Relaxed structures from a DFT study of C on O's site next to Sr on Hf's site in HfZrO4 (Pc); polar orthorhombic phase, Hf and Zr in alternate (001) planes, at a 3-fold site of O

They can include metastable forms, forms that only their symmetry keeps from distorting, and reference structures, such as a clean host or a free molecule. Many lattices were held, and may come from another functional. Learned potentials proposed many of the starting structures, and made any amorphous part.

A supercell with the defect (1 C, 15 Hf, 63 O, 1 Sr and 16 Zr atoms, charge +4), relaxed in r2SCAN:
96
Lattice="10.5309 0 -0.0159 -0.0154 5.0511 10.1562 5.2654 -10.1022 -0.008" pbc="T T T"
Hf 8.004 -6.274 0.021
Hf 10.583 -3.915 -0.006
Hf 10.662 -9.008 0.085
Hf 2.796 -1.132 0.166
O 11.852 -5.354 1.135
O 4.006 -4.885 1.148
O 6.631 -5.25 1.233
O 6.681 -0.204 1.25
O 9.273 0.197 1.231
O 9.262 -4.871 1.287
O 1.355 -0.186 1.272
O 4.019 0.156 1.485
O 5.947 -7.907 1.732
O 13.837 -7.21 1.71
O 5.927 -2.895 1.713
O 8.571 -2.183 1.747
O 11.2 -7.939 1.79
O 11.196 -2.904 1.847
O 8.579 -7.211 1.851
O 3.254 -2.157 2.002
Zr 12.992 -4.008 2.22
Zr 10.337 -6.262 2.535
Zr 5.084 -6.22 2.495
Zr 7.712 -3.874 2.504
Zr 10.307 -1.177 2.492
Zr 7.743 1.183 2.488
Zr 5.189 -1.3 2.627
Zr 2.331 1.231 2.558
O 3.806 -4.731 3.729
O 6.45 -5.177 3.78
O 9.044 -4.874 3.847
O 11.787 -4.837 3.801
O 1.051 -0.052 3.754
O 6.418 -0.052 3.787
O 9.043 0.21 3.854
O 12.47 -7.661 4.166
O 7.083 -7.793 4.262
O 15.06 -7.166 4.282
O 7.231 -2.771 4.279
O 10.015 -2.231 4.314
O 3.659 0.414 4.29
O 9.861 -7.164 4.385
O 4.626 -2.171 4.359
Sr 2.301 -1.907 4.78
Hf 13.378 -6.07 5.021
Hf 5.491 -3.83 5.042
Hf 8.013 -6.237 5.07
Hf 8.216 -1.2 5.145
Hf 10.676 1.284 5.069
Hf 5.762 1.392 5.071
Hf 10.456 -4.011 5.159
C 3.368 0.343 5.539
O 2.206 0.283 6.04
O 6.675 -5.252 6.335
O 11.907 -5.231 6.312
O 14.583 -4.81 6.276
O 7.001 -0.019 6.285
O 4.377 0.282 6.335
O 9.735 -0.03 6.355
O 9.263 -4.933 6.458
O 11.381 -2.77 6.601
O 8.682 2.823 6.701
O 6.067 -2.878 6.834
O 3.378 2.831 6.798
O 8.699 -2.325 6.851
O 0.775 2.172 6.947
O 6.085 2.231 6.914
O 3.379 -2.2 7.012
Zr 15.621 -6.244 7.545
Zr 13 -3.882 7.615
Zr 7.718 -3.939 7.675
Zr 5.112 -1.35 7.676
Zr 7.862 1.24 7.691
Zr 5.111 3.816 7.672
Zr 10.394 -1.391 7.795
Zr 2.559 1.476 8.008
O 11.735 -0.096 8.747
O 3.849 0.091 8.839
O 6.488 -5.332 8.908
O 11.725 -5.253 8.904
O 14.373 -4.904 8.856
O 6.489 -0.226 8.856
O 9.089 0.076 8.923
O 9.115 -4.921 9.031
O 12.23 -2.804 9.285
O 4.301 2.667 9.303
O 9.684 2.752 9.299
O 7.098 -2.892 9.408
O 4.492 -2.269 9.439
O 7.081 2.211 9.401
O 9.691 -2.293 9.494
O 1.829 2.187 9.748
Hf 13.292 -1.252 10.046
Hf 5.403 -3.948 10.133
Hf 5.437 1.097 10.075
Hf 8.027 3.871 10.136

A supercell with the defect (1 C, 15 Hf, 63 O, 1 Sr and 16 Zr atoms, charge +4), relaxed in HSE06:
96
Lattice="10.5309 0 -0.0159 -0.0154 5.0511 10.1562 5.2654 -10.1022 -0.008" pbc="T T T"
Hf 5.407 -8.999 -0.006
Hf 7.99 -6.264 0.01
Hf 10.565 -3.901 -0.006
Hf 8.03 -1.172 -0.009
Hf 10.642 -8.998 0.09
Hf 2.778 -1.135 0.171
O 11.844 -5.329 1.146
O 3.989 -4.888 1.15
O 6.62 -5.241 1.226
O 6.679 -0.187 1.241
O 9.269 0.187 1.235
O 9.25 -4.871 1.281
O 1.354 -0.172 1.273
O 4.012 0.155 1.491
O 5.955 -7.899 1.729
O 13.833 -7.218 1.708
O 5.936 -2.883 1.708
O 8.589 -2.197 1.724
O 11.21 -7.912 1.757
O 8.577 -7.214 1.835
O 11.208 -2.884 1.828
O 3.264 -2.175 1.953
Zr 12.987 -4.007 2.233
Zr 10.32 -6.265 2.529
Zr 5.074 -6.217 2.498
Zr 7.705 -3.868 2.509
Zr 10.303 -1.176 2.498
Zr 7.732 1.18 2.495
Zr 5.179 -1.297 2.623
Zr 2.329 1.241 2.564
O 3.798 -4.765 3.714
O 1.06 -0.043 3.75
O 6.367 -0.01 3.747
O 6.44 -5.159 3.775
O 9.032 -4.878 3.848
O 11.781 -4.827 3.796
O 9.038 0.181 3.838
O 12.472 -7.652 4.147
O 7.089 -7.787 4.256
O 15.061 -7.184 4.262
O 7.235 -2.742 4.263
O 10.037 -2.256 4.296
O 4.589 -2.203 4.311
O 3.676 0.432 4.306
O 9.874 -7.152 4.37
Sr 2.278 -1.881 4.817
Hf 13.391 -6.082 5.019
Hf 5.498 -3.811 5.042
Hf 8.019 -6.243 5.081
Hf 10.694 1.285 5.068
Hf 5.786 1.405 5.078
Hf 10.461 -4.029 5.16
Hf 8.275 -1.212 5.181
C 3.428 0.325 5.554
O 2.277 0.288 6.069
O 7.138 0.092 6.229
O 6.685 -5.237 6.339
O 11.917 -5.24 6.308
O 14.597 -4.824 6.272
O 9.873 -0.12 6.307
O 4.455 0.198 6.311
O 9.265 -4.943 6.465
O 11.38 -2.794 6.6
O 8.702 2.814 6.681
O 6.088 -2.834 6.797
O 3.397 2.806 6.783
O 8.721 -2.339 6.867
O 0.787 2.191 6.925
O 6.083 2.253 6.923
O 3.387 -2.242 7.01
Zr 15.616 -6.242 7.543
Zr 12.981 -3.898 7.614
Zr 7.706 -3.934 7.677
Zr 5.078 -1.399 7.745
Zr 7.848 1.3 7.732
Zr 5.096 3.814 7.682
Zr 10.419 -1.414 7.818
Zr 2.546 1.487 8.012
O 6.46 -0.189 8.834
O 11.711 -0.072 8.764
O 3.81 0.073 8.837
O 6.455 -5.298 8.903
O 11.699 -5.23 8.901
O 14.351 -4.915 8.857
O 9.074 0.066 8.899
O 9.085 -4.927 9.037
O 12.178 -2.762 9.235
O 9.628 2.722 9.249
O 4.262 2.65 9.282
O 7.037 -2.846 9.363
O 7.03 2.247 9.405
O 4.438 -2.291 9.461
O 9.651 -2.305 9.495
O 1.773 2.236 9.698
Hf 13.255 -1.252 10.068
Hf 5.415 1.104 10.084

A supercell with the defect (1 C, 15 Hf, 63 O, 1 Sr and 16 Zr atoms, charge +4), relaxed in PBEsol:
96
Lattice="10.5309 0 -0.0159 -0.0154 5.0511 10.1562 5.2654 -10.1022 -0.008" pbc="T T T"
Hf 7.996 -6.271 0.017
Hf 10.575 -3.915 -0.008
Hf 10.66 -9.009 0.083
Hf 2.794 -1.129 0.165
O 11.843 -5.353 1.142
O 3.999 -4.886 1.149
O 6.622 -5.248 1.234
O 9.271 0.194 1.237
O 9.253 -4.871 1.29
O 1.352 -0.187 1.278
O 6.68 -0.202 1.252
O 4.017 0.155 1.49
O 5.952 -7.905 1.727
O 13.836 -7.213 1.711
O 5.931 -2.892 1.701
O 8.577 -2.187 1.743
O 11.205 -7.936 1.785
O 8.579 -7.213 1.849
O 11.198 -2.903 1.849
O 3.262 -2.164 1.984
Zr 12.987 -4.007 2.22
Zr 10.328 -6.261 2.53
Zr 5.077 -6.218 2.488
Zr 7.704 -3.874 2.5
Zr 10.308 -1.179 2.495
Zr 7.742 1.176 2.49
Zr 5.19 -1.301 2.618
Zr 2.327 1.231 2.559
O 3.81 -4.733 3.723
O 6.449 -5.178 3.776
O 9.04 -4.869 3.841
O 11.793 -4.841 3.801
O 1.061 -0.052 3.758
O 6.42 -0.055 3.782
O 9.053 0.208 3.854
O 12.48 -7.668 4.158
O 7.084 -7.794 4.257
O 15.063 -7.164 4.274
O 7.23 -2.77 4.27
O 4.614 -2.173 4.339
O 10.023 -2.231 4.311
O 3.676 0.445 4.298
O 9.873 -7.145 4.383
Sr 2.302 -1.887 4.802
Hf 13.381 -6.069 5.011
Hf 5.49 -3.826 5.032
Hf 8.015 -6.234 5.064
Hf 8.229 -1.2 5.149
Hf 10.682 1.285 5.07
Hf 5.77 1.394 5.069
Hf 10.458 -4.017 5.154
C 3.389 0.349 5.554
O 2.22 0.295 6.057
O 6.673 -5.249 6.338
O 11.904 -5.235 6.314
O 14.582 -4.81 6.277
O 7.041 0.016 6.272
O 4.409 0.251 6.342
O 9.765 -0.047 6.356
O 9.258 -4.935 6.459
O 11.381 -2.775 6.597
O 8.69 2.823 6.691
O 6.074 -2.866 6.817
O 3.385 2.822 6.786
O 8.704 -2.329 6.854
O 0.782 2.178 6.946
O 6.089 2.238 6.916
O 3.38 -2.216 7.013
Zr 15.617 -6.241 7.537
Zr 12.988 -3.894 7.609
Zr 7.711 -3.939 7.668
Zr 5.099 -1.374 7.702
Zr 7.865 1.255 7.695
Zr 5.101 3.816 7.665
Zr 10.397 -1.402 7.805
Zr 2.557 1.487 8.019
O 6.482 -0.223 8.849
O 11.726 -0.087 8.755
O 3.835 0.084 8.841
O 6.483 -5.331 8.908
O 11.721 -5.254 8.905
O 14.37 -4.905 8.857
O 9.083 0.072 8.921
O 9.112 -4.92 9.029
O 12.208 -2.794 9.262
O 4.28 2.657 9.28
O 9.67 2.746 9.279
O 7.08 -2.884 9.388
O 4.475 -2.275 9.449
O 7.069 2.214 9.397
O 9.678 -2.295 9.497
O 1.812 2.197 9.749
Hf 13.276 -1.251 10.05
Hf 5.402 -3.957 10.134
Hf 5.43 1.095 10.067
Hf 8.027 3.87 10.135

A supercell with the defect (1 C, 15 Hf, 63 O, 1 Sr and 16 Zr atoms, charge +4), relaxed in RPBE:
96
Lattice="10.5309 0 -0.0159 -0.0154 5.0511 10.1562 5.2654 -10.1022 -0.008" pbc="T T T"
Hf 8.014 -6.281 0.021
Hf 10.592 -3.924 -0.011
Hf 10.673 -9.015 0.081
Hf 2.811 -1.132 0.161
O 11.847 -5.38 1.131
O 4.011 -4.879 1.145
O 6.632 -5.26 1.236
O 9.27 0.208 1.228
O 9.261 -4.867 1.288
O 1.35 -0.202 1.271
O 6.674 -0.222 1.255
O 4.018 0.157 1.488
O 5.937 -7.914 1.742
O 13.836 -7.2 1.725
O 5.916 -2.903 1.724
O 11.19 -7.96 1.825
O 8.557 -2.169 1.777
O 8.582 -7.212 1.868
O 11.186 -2.918 1.872
O 3.244 -2.144 2.052
Zr 12.989 -4.007 2.204
Zr 10.343 -6.259 2.532
Zr 5.084 -6.22 2.487
Zr 7.711 -3.878 2.494
Zr 10.31 -1.177 2.484
Zr 2.325 1.222 2.548
Zr 7.748 1.181 2.474
Zr 5.189 -1.304 2.628
O 3.807 -4.688 3.733
O 6.454 -5.189 3.773
O 9.05 -4.864 3.832
O 11.796 -4.848 3.796
O 1.054 -0.067 3.754
O 6.452 -0.084 3.798
O 9.053 0.235 3.854
O 12.491 -7.681 4.179
O 7.081 -7.802 4.261
O 15.071 -7.137 4.299
O 7.238 -2.801 4.292
O 10.01 -2.206 4.327
O 3.652 0.416 4.278
O 9.871 -7.146 4.399
O 4.655 -2.126 4.405
Sr 2.32 -1.932 4.756
Hf 13.37 -6.058 5.017
Hf 5.485 -3.835 5.04
Hf 8.007 -6.232 5.055
Hf 10.453 -4 5.149
Hf 8.185 -1.194 5.118
Hf 10.663 1.284 5.061
Hf 5.752 1.387 5.056
C 3.332 0.353 5.532
O 2.161 0.263 6.031
O 6.66 -5.267 6.332
O 11.895 -5.227 6.315
O 14.567 -4.796 6.282
O 6.916 -0.089 6.309
O 9.647 0.023 6.378
O 4.333 0.335 6.351
O 9.255 -4.918 6.452
O 11.382 -2.753 6.606
O 8.669 2.829 6.726
O 3.361 2.852 6.814
O 6.05 -2.909 6.873
O 8.677 -2.311 6.856
O 6.085 2.215 6.915
O 3.368 -2.176 7.025
O 0.763 2.149 6.973
Zr 15.62 -6.248 7.543
Zr 10.381 -6.282 7.648
Zr 13.006 -3.876 7.615
Zr 5.127 -1.322 7.626
Zr 7.721 -3.948 7.67
Zr 7.865 1.199 7.653
Zr 10.375 -1.373 7.769
Zr 2.564 1.474 8.006
O 11.754 -0.121 8.726
O 14.389 -4.895 8.847
O 3.876 0.106 8.828
O 6.515 -5.368 8.902
O 11.739 -5.279 8.897
O 6.51 -0.262 8.854
O 9.1 0.092 8.924
O 9.137 -4.91 9.019
O 12.281 -2.853 9.33
O 4.337 2.689 9.315
O 9.74 2.79 9.344
O 7.151 -2.939 9.444
O 4.538 -2.244 9.435
O 7.13 2.171 9.403
O 9.736 -2.268 9.492
O 1.883 2.135 9.796
Hf 13.314 -1.254 10.027
Hf 5.409 -3.95 10.114
Hf 5.454 1.091 10.059
Hf 8.036 3.862 10.127

A supercell with the defect (1 C, 23 Hf, 95 O, 1 Sr and 24 Zr atoms, charge +4), relaxed in r2SCAN:
144
Lattice="-5.2731 -10.1022 5.0861 -5.25 5.0511 -10.1482 5.2808 -5.0511 -10.1641" pbc="T T T"
Zr -0.108 -1.201 -17.733
O -1.399 -4.949 -16.524
O -1.366 0.186 -16.388
O -0.744 -2.237 -15.943
O -3.298 -2.905 -15.836
Hf -2.494 -6.282 -15.26
Hf 0.169 -3.933 -15.295
Hf -2.426 -1.185 -15.154
O -3.884 -5.341 -13.991
O -1.203 -4.903 -14.045
O -3.843 -0.19 -13.985
O -1.179 0.147 -13.762
O 0.686 -2.949 -13.453
O -4.573 -7.946 -13.402
O -1.959 -7.186 -13.394
O -4.486 -2.88 -13.383
O -1.963 -2.183 -13.27
Zr -2.732 -4.031 -12.933
Zr -2.795 -8.894 -12.659
Zr -0.132 -6.266 -12.701
Zr 2.507 -3.888 -12.742
Zr -2.884 1.214 -12.681
Zr -5.43 -6.274 -12.644
Zr -0.057 -1.327 -12.637
O 1.247 -5.233 -11.462
O -1.433 -4.797 -11.452
O -4.18 -0.073 -11.485
O -4.014 -10.265 -11.37
O -1.373 -9.88 -11.371
O -3.994 -4.861 -11.384
O 3.863 -4.859 -11.411
O -3.41 -7.813 -10.881
O -0.71 -7.208 -10.857
O 1.933 -2.827 -10.937
O -5.791 -2.27 -10.928
O -0.642 -2.209 -10.896
O -1.6 0.332 -10.9
O -3.393 2.308 -10.944
O -5.966 -7.224 -10.801
Sr -2.946 -1.933 -10.457
Hf 2.82 -6.222 -10.173
Hf 0.226 -3.877 -10.197
Hf -2.404 -11.189 -10.089
Hf -5.093 -8.939 -10.074
Hf 0.228 -8.896 -10.13
Hf -2.437 -6.189 -10.148
Hf -5.072 1.263 -10.147
Hf -5.334 -4.025 -10.047
C -1.952 0.348 -9.668
O -3.128 0.258 -9.201
O -3.789 -10.273 -8.869
O -1.122 -9.929 -8.856
O 1.439 -5.268 -8.916
O -3.902 -5.241 -8.886
O 4.063 -4.902 -8.858
O -1.22 -4.815 -8.925
O -6.111 -0.025 -8.904
O -6.56 -4.949 -8.8
O -1.006 0.427 -8.804
O -4.396 -2.764 -8.617
O 3.405 -7.298 -8.414
O -1.913 -7.2 -8.376
O 0.775 -2.92 -8.379
O -7.101 -2.302 -8.361
O -1.912 -12.264 -8.34
O -4.538 -7.951 -8.29
O 0.723 -7.93 -8.295
O -7.186 -7.275 -8.328
O -4.494 2.169 -8.281
O -1.857 -2.153 -8.217
Zr -0.122 -11.31 -7.553
Zr -2.724 -8.917 -7.629
Zr -5.41 -6.289 -7.566
Zr -0.137 -6.219 -7.643
Zr -8.112 -3.909 -7.586
Zr -2.759 -3.864 -7.605
Zr 2.518 -3.93 -7.618
Zr -0.105 -1.325 -7.555
Zr 2.502 -8.873 -7.535
Zr -5.401 -1.348 -7.47
Zr -2.629 1.482 -7.27
O -4.008 -0.1 -6.497
O 1.285 -5.289 -6.356
O -1.361 -4.829 -6.352
O 1.205 -10.263 -6.318
O -4.057 -10.227 -6.33
O -1.42 -9.906 -6.291
O -9.338 -5.221 -6.317
O -4.004 -5.224 -6.323
O -6.662 -4.856 -6.307
O -1.38 0.132 -6.314
O 1.897 -2.88 -5.855
O -3.466 -2.775 -5.907
O -0.716 -12.293 -5.776
O -3.237 -7.828 -5.844
O -5.959 -7.244 -5.761
O -0.672 -7.197 -5.787
O -8.671 -2.864 -5.817
O -6.039 -2.25 -5.745
O -0.698 -2.219 -5.745
O -3.426 2.284 -5.638
Hf 0.146 -13.995 -5.051
Hf 0.133 -8.909 -5.054
Hf -4.808 -8.76 -5.065
Hf -7.736 -6.17 -5.07
Hf -2.4 -6.147 -5.068
Hf 0.207 -3.923 -5.105
Hf -2.447 -1.199 -5.097
Hf -2.447 -11.289 -5.047
Hf -5.083 -3.926 -5.042
O -3.86 -0.209 -3.896
O -3.791 -10.257 -3.793
O -9.108 -5.226 -3.787
O -3.823 -5.211 -3.799
O -6.48 -4.816 -3.778
O -1.216 -4.816 -3.82
O -1.215 0.207 -3.817
O -1.185 -9.913 -3.749
O -4.468 -7.847 -3.26
O -7.176 -7.155 -3.319
O -1.907 -7.227 -3.305
O -4.574 -2.882 -3.267
O 0.719 -2.859 -3.339
O -1.955 -2.161 -3.287
O -1.903 -12.29 -3.249
Zr -0.194 -6.223 -2.592
Zr -0.179 -1.177 -2.558
Zr -2.759 -8.915 -2.5
Zr -5.406 -6.165 -2.528
Zr -2.783 -3.853 -2.494
O -4.051 -10.288 -1.236
O -1.478 -9.988 -1.202
O -4.07 -5.246 -1.208
O -1.468 -4.899 -1.233
O -6.151 -7.386 -0.887
O -0.769 -2.217 -0.778
O -3.322 -7.894 -0.69
O -3.382 -2.83 -0.724
Hf -2.529 -11.353 0.035
Hf -5.077 -8.941 -0.006
Hf -2.385 -6.237 0.058
O -3.891 -10.306 1.278
O -3.679 -5.188 1.294
O -4.557 -7.892 1.76
